Relaxed surfaces of PaSbO4 (C2/c)

Miller indices refer to the conventional cell with roughly a = 12.4 Å, b = 5.3 Å, c = 5.7 Å, beta = 104.0°. A slab's termination, or an adsorbate's site, needn't be the most stable one. Unless it was free, the lattice is the bulk crystal's, which may come from another functional.

A (10-1) slab (32 O, 8 Pa and 8 Sb atoms), relaxed in r2SCAN:
48
Lattice="5.4631 0 0 0 12.862 0 0 0 26.3199" pbc="T T F"
O 0.08 3.761 7.582
O 2.652 10.192 7.582
O 2.269 1.476 8.351
O 0.462 7.907 8.351
Pa 1.431 3.477 8.823
Pa 1.301 9.908 8.823
Sb 3.495 0.249 9.139
Sb 4.699 6.68 9.139
O 0.594 5.42 9.884
O 2.137 11.851 9.884
O 3.047 3.873 10.082
O 5.148 10.304 10.082
O 0.22 2.504 10.408
O 2.512 8.935 10.408
O 3.211 0.985 11.049
O 4.984 7.416 11.049
Pa 4.192 3.02 11.721
Pa 4.003 9.451 11.721
Sb 1.002 6.253 11.833
Sb 1.729 12.685 11.833
O 5.164 4.937 12.558
O 3.031 11.368 12.558
O 2.602 3.525 12.97
O 0.129 9.956 12.97
O 5.334 2.125 13.35
O 2.861 8.556 13.35
O 2.432 0.713 13.762
O 0.299 7.144 13.762
Sb 4.461 5.828 14.487
Sb 3.734 12.259 14.487
Pa 1.46 2.63 14.599
Pa 1.271 9.061 14.599
O 0.479 4.666 15.271
O 2.252 11.097 15.271
O 2.951 3.147 15.912
O 5.244 9.578 15.912
O 0.316 1.778 16.238
O 2.416 8.209 16.238
O 3.326 0.231 16.436
O 4.869 6.662 16.436
Sb 0.764 5.401 17.181
Sb 1.968 11.832 17.181
Pa 4.163 2.174 17.497
Pa 4.032 8.605 17.497
O 5.001 4.175 17.969
O 3.194 10.606 17.969
O 2.811 1.89 18.738
O 5.383 8.321 18.738
